Relaxed point defects in Zr7N8 (P-1)

Each is one defect in a periodic cell, named by the atoms that it adds and removes. Nearby atoms may have rearranged, and its site needn't be the most stable one. Unless it was free, the lattice is the bulk crystal's, which may come from another functional.

One interstitial F atom (FN40Zr35), relaxed in r2SCAN with the lattice free:
76
Lattice="4.632 -5.8611 6.1956 7.4644 0.3156 -6.2175 8.3084 5.2019 6.1885" pbc="T T T"
N 8.52 -0.669 -4.58
Zr 9.262 1.475 -3.9
F 7.802 0.379 -2.735
Zr 9.314 -1.192 -2.385
N 4.569 0.849 -1.879
N 10.17 0.841 -1.9
Zr 11.122 2.835 -1.624
N 7.393 -0.815 -0.874
Zr 8.226 1.393 -0.873
N 10.218 -2.057 -0.443
Zr 11.136 -0.002 -0.052
Zr 5.574 -0.024 0.015
N 7.419 -3.503 0.403
N 12.985 -3.497 0.383
N 6.472 2.046 0.381
N 12.042 2.046 0.371
Zr 2.899 -1.429 0.812
Zr 8.443 -1.438 0.834
Zr 14.011 -1.445 0.794
Zr 13.085 4.098 0.792
N 10.183 -4.872 1.042
N 14.797 0.645 1.022
N 9.194 0.677 1.017
N 3.619 0.659 1.076
Zr 15.783 2.64 1.548
Zr 5.589 -2.895 1.602
Zr 11.15 -2.852 1.579
Zr 10.204 2.67 1.569
N 12.153 -0.835 1.84
N 6.563 -0.868 1.913
Zr 8.322 -4.366 2.325
Zr 7.373 1.174 2.321
Zr 12.935 1.189 2.306
N 14.801 -2.357 2.666
N 3.643 -2.323 2.712
N 9.228 -2.341 2.706
N 8.289 3.206 2.684
N 13.885 3.191 2.675
N 6.513 -3.563 3.488
N 12 -3.275 3.493
N 5.572 1.989 3.485
N 11.151 1.971 3.463
N 16.718 1.985 3.459
Zr 13.053 -1.507 3.825
Zr 12.054 4.018 3.835
Zr 7.404 -1.51 3.859
N 8.233 0.51 4.294
N 13.795 0.528 4.293
Zr 4.6 -3.014 4.593
Zr 10.16 -2.989 4.586
Zr 9.235 2.509 4.564
Zr 14.81 2.51 4.59
N 5.586 -1.001 5.123
N 11.148 -0.968 5.149
N 16.739 -1.01 5.104
N 10.244 4.517 5.07
Zr 11.938 1.072 5.342
Zr 17.504 1.075 5.343
Zr 7.311 -4.444 5.353
Zr 6.366 1.096 5.356
N 8.331 -2.389 5.791
N 13.902 -2.418 5.767
N 7.392 3.132 5.769
N 12.963 3.117 5.77
Zr 8.315 5.182 6.147
Zr 9.235 -0.345 6.185
Zr 14.826 -0.346 6.207
N 10.167 1.693 6.559
Zr 12.127 -1.76 7.004
N 12.901 0.323 7.253
Zr 9.261 -3.193 7.788
N 10.249 -1.187 8.071
N 15.845 -1.196 8.054
Zr 11.06 0.843 8.517
Zr 11.116 -1.847 10.033
N 11.913 0.187 10.486

One interstitial B atom (BN40Zr35), relaxed in r2SCAN with the lattice free:
76
Lattice="4.6645 -5.8818 6.161 7.4453 0.2988 -6.146 8.3098 5.1785 6.1573" pbc="T T T"
N 8.447 -0.542 -4.27
Zr 9.115 1.518 -3.84
Zr 9.292 -1.227 -2.317
N 10.494 0.769 -2.142
N 4.55 0.84 -1.829
Zr 11.092 2.965 -1.548
N 7.499 -0.699 -1.076
Zr 8.273 1.416 -0.844
N 10.237 -2.106 -0.407
Zr 5.656 -0.044 -0.024
Zr 11.18 -0.05 0.039
N 7.444 -3.486 0.414
N 12.983 -3.51 0.393
N 12.046 2.045 0.39
N 6.498 2.056 0.376
Zr 2.883 -1.484 0.845
Zr 8.488 -1.456 0.819
Zr 14.023 -1.449 0.831
Zr 13.072 4.064 0.843
N 9.249 0.647 1.045
N 10.181 -4.905 1.073
N 14.787 0.624 1.06
N 3.8 0.574 1.482
Zr 5.607 -2.895 1.585
Zr 11.163 -2.891 1.585
Zr 10.225 2.645 1.585
Zr 15.77 2.626 1.585
N 6.611 -0.89 1.866
N 12.136 -0.876 1.879
Zr 8.356 -4.391 2.325
Zr 7.45 1.119 2.254
Zr 12.942 1.154 2.328
N 9.251 -2.352 2.687
N 3.689 -2.348 2.688
N 14.821 -2.34 2.682
N 8.262 3.179 2.699
N 13.869 3.186 2.698
B 4.135 0.719 2.957
N 5.323 1.585 3.354
N 6.552 -3.594 3.51
N 12.082 -3.579 3.471
N 16.731 1.927 3.466
N 11.145 1.961 3.479
Zr 7.46 -1.539 3.843
Zr 13.005 -1.516 3.836
Zr 12.067 3.994 3.866
N 8.241 0.51 4.257
N 13.83 0.483 4.289
Zr 4.62 -3.035 4.576
Zr 10.223 -3.046 4.576
Zr 9.227 2.508 4.557
Zr 14.812 2.49 4.579
N 5.624 -1.035 5.087
N 11.191 -1.032 5.092
N 16.756 -1.031 5.096
N 10.249 4.528 5.125
Zr 7.326 -4.434 5.32
Zr 17.512 1.023 5.342
Zr 11.954 1.067 5.336
Zr 6.385 1.065 5.365
N 8.364 -2.41 5.75
N 7.388 3.105 5.741
N 13.93 -2.419 5.761
N 12.975 3.093 5.779
Zr 9.281 -0.354 6.149
Zr 8.298 5.165 6.143
Zr 14.845 -0.377 6.157
N 10.17 1.724 6.552
Zr 12.189 -1.786 6.974
N 12.922 0.305 7.228
Zr 9.299 -3.094 7.688
N 10.291 -1.186 8.02
N 15.862 -1.227 8.05
Zr 11.074 0.811 8.477
Zr 11.142 -1.855 9.997
N 11.945 0.124 10.421

One interstitial O atom (N40OZr35), relaxed in r2SCAN with the lattice free:
76
Lattice="4.6405 -5.8605 6.2012 7.4719 0.3174 -6.2167 8.3254 5.2054 6.1967" pbc="T T T"
N 8.497 -0.554 -4.337
Zr 9.23 1.493 -3.893
Zr 9.347 -1.216 -2.374
N 4.563 0.844 -1.906
N 10.127 0.793 -1.883
Zr 11.147 2.836 -1.628
N 7.487 -0.67 -1.073
Zr 8.278 1.412 -0.849
N 10.235 -2.068 -0.43
Zr 5.58 0.005 -0.021
Zr 11.159 -0.032 0.005
N 7.429 -3.474 0.399
N 13.02 -3.48 0.377
N 6.489 2.045 0.375
N 12.07 2.021 0.388
Zr 2.877 -1.415 0.817
Zr 8.449 -1.444 0.814
N 14.936 0.81 0.821
Zr 13.1 4.097 0.796
Zr 14.044 -1.41 0.859
N 10.173 -4.882 1.036
N 3.669 0.623 1.011
N 9.224 0.66 1.039
Zr 15.794 2.669 1.546
Zr 5.581 -2.851 1.605
Zr 11.159 -2.876 1.576
Zr 10.23 2.662 1.586
N 11.989 -0.886 1.803
N 6.585 -0.853 1.872
Zr 8.33 -4.36 2.335
Zr 13.028 1.137 2.34
Zr 7.423 1.165 2.31
O 14.287 -0.449 2.627
N 14.962 -2.639 2.677
N 3.662 -2.316 2.7
N 9.239 -2.341 2.686
N 8.317 3.216 2.679
N 13.883 3.181 2.681
N 6.529 -3.553 3.486
N 12.117 -3.532 3.483
N 5.601 1.999 3.462
N 11.177 1.987 3.465
N 16.728 1.998 3.476
Zr 13.05 -1.502 3.838
Zr 12.082 4.007 3.839
Zr 7.442 -1.517 3.853
N 8.262 0.523 4.252
Zr 4.614 -3.014 4.601
Zr 10.202 -3.009 4.569
N 13.797 0.656 4.565
Zr 14.827 2.537 4.602
Zr 9.239 2.551 4.569
N 5.626 -1.017 5.139
N 11.196 -0.999 5.108
N 16.749 -1.022 5.114
N 10.236 4.54 5.108
Zr 6.383 1.086 5.343
Zr 11.938 1.082 5.347
Zr 7.327 -4.447 5.361
Zr 17.52 1.064 5.351
N 8.35 -2.383 5.799
N 13.945 -2.39 5.763
N 7.411 3.163 5.767
N 12.976 3.172 5.802
Zr 9.252 -0.319 6.157
Zr 14.828 -0.321 6.224
N 10.181 1.741 6.589
Zr 12.149 -1.757 7.013
N 12.895 0.341 7.3
Zr 9.301 -3.218 7.782
N 10.265 -1.194 8.05
N 15.864 -1.194 8.075
Zr 11.094 0.841 8.526
Zr 11.146 -1.843 10.045
N 11.927 0.193 10.502
Zr 12.947 -0.654 12.346

One interstitial C atom (CN40Zr35), relaxed in r2SCAN with the lattice free:
76
Lattice="4.6418 -5.8445 6.1869 7.4699 0.325 -6.1913 8.3463 5.2176 6.1934" pbc="T T T"
N 8.512 -0.551 -4.35
Zr 9.255 1.535 -3.859
Zr 9.352 -1.17 -2.36
N 4.49 0.858 -1.851
N 10.156 0.875 -1.881
Zr 11.163 2.903 -1.614
N 7.515 -0.691 -1.026
Zr 8.266 1.425 -0.84
N 10.263 -2.02 -0.396
Zr 5.57 0.015 -0.002
Zr 11.168 0.038 -0.028
N 7.434 -3.44 0.387
N 13.015 -3.433 0.39
N 6.499 2.083 0.396
N 12.079 2.086 0.396
Zr 2.894 -1.385 0.824
Zr 8.477 -1.398 0.83
Zr 14.051 -1.365 0.828
Zr 13.121 4.161 0.807
N 10.143 -4.838 0.988
N 9.247 0.707 1.047
N 14.84 0.695 1.041
N 3.662 0.695 1.061
Zr 11.164 -2.867 1.59
Zr 5.598 -2.82 1.591
Zr 10.244 2.713 1.593
Zr 15.835 2.726 1.588
N 12.212 -0.738 1.832
N 6.6 -0.815 1.883
Zr 8.327 -4.32 2.34
Zr 7.405 1.212 2.318
Zr 12.978 1.251 2.329
N 3.679 -2.283 2.699
N 9.254 -2.296 2.697
N 14.911 -2.253 2.672
N 8.327 3.239 2.692
N 13.913 3.244 2.688
N 11.67 -4.415 3.302
N 6.534 -3.509 3.485
C 12.245 -3.245 3.526
N 5.6 2.026 3.475
N 11.185 2.022 3.48
N 16.773 2.036 3.473
Zr 7.458 -1.475 3.857
Zr 13.073 -1.437 3.857
Zr 12.093 4.064 3.855
N 8.274 0.551 4.297
N 13.857 0.624 4.316
Zr 4.621 -2.971 4.592
Zr 10.222 -3.008 4.563
Zr 9.267 2.56 4.588
Zr 14.872 2.612 4.595
N 5.62 -0.961 5.116
N 16.777 -0.959 5.108
N 10.258 4.575 5.118
N 11.187 -0.893 5.168
Zr 17.553 1.129 5.344
Zr 7.314 -4.414 5.362
Zr 6.406 1.141 5.356
Zr 11.996 1.159 5.355
N 8.369 -2.336 5.781
N 13.991 -2.301 5.808
N 7.424 3.174 5.778
N 13.015 3.189 5.787
Zr 9.308 -0.295 6.165
Zr 14.877 -0.269 6.222
N 10.196 1.762 6.585
Zr 12.179 -1.69 7.007
N 12.956 0.383 7.26
Zr 9.294 -3.143 7.777
N 10.309 -1.134 8.056
N 15.873 -1.127 8.057
Zr 11.113 0.898 8.519
Zr 11.171 -1.794 10.03
N 11.968 0.241 10.486
Zr 12.98 -0.625 12.358
